Relaxed structures from a DFT study of a 5-layer stack of BN in Ab Ba Ac Ba Ab stacking; sites lettered from the bottom, anions in capitals

They can include metastable forms, forms that only their symmetry keeps from distorting, and reference structures, such as a clean host or a free molecule. Many lattices were held, and may come from another functional.

A free-standing sheet (5 B and 5 N atoms), relaxed in r2SCAN+rVV10:
10
Lattice="2.1632 -1.2489 0 2.1632 1.2489 0 0 0 27" pbc="T T F"
N 0 0 6.953
B 1.442 0 6.955
B 0 0 10.239
N 1.442 0 10.239
N 0 0 13.5
B 2.884 0 13.5
B 0 0 16.761
N 1.442 0 16.761
N 0 0 20.047
B 1.442 0 20.045

A free-standing sheet (5 B and 5 N atoms), relaxed in rev-vdW-DF2:
10
Lattice="2.1726 -1.2544 0 2.1726 1.2544 0 0 0 27" pbc="T T F"
N 0 0 6.957
B 1.448 0 6.958
B 0 0 10.242
N 1.448 0 10.242
N 0 0 13.5
B 2.897 0 13.5
B 0 0 16.758
N 1.448 0 16.758
N 0 0 20.043
B 1.448 0 20.042

A free-standing sheet (5 B and 5 N atoms), relaxed in optB86b-vdW:
10
Lattice="2.1739 -1.2551 0 2.1739 1.2551 0 0 0 27" pbc="T T F"
N 0 0 6.982
B 1.449 0 6.983
B 0 0 10.254
N 1.449 0 10.254
N 0 0 13.5
B 2.899 0 13.5
B 0 0 16.746
N 1.449 0 16.746
N 0 0 20.018
B 1.449 0 20.017

A free-standing sheet (5 B and 5 N atoms), relaxed in LDA:
10
Lattice="2.156 -1.2447 0 2.156 1.2447 0 0 0 27" pbc="T T F"
N 0 0 7.023
B 1.437 0 7.025
B 0 0 10.271
N 1.437 0 10.271
N 0 0 13.5
B 2.875 0 13.5
B 0 0 16.729
N 1.437 0 16.729
N 0 0 19.977
B 1.437 0 19.975
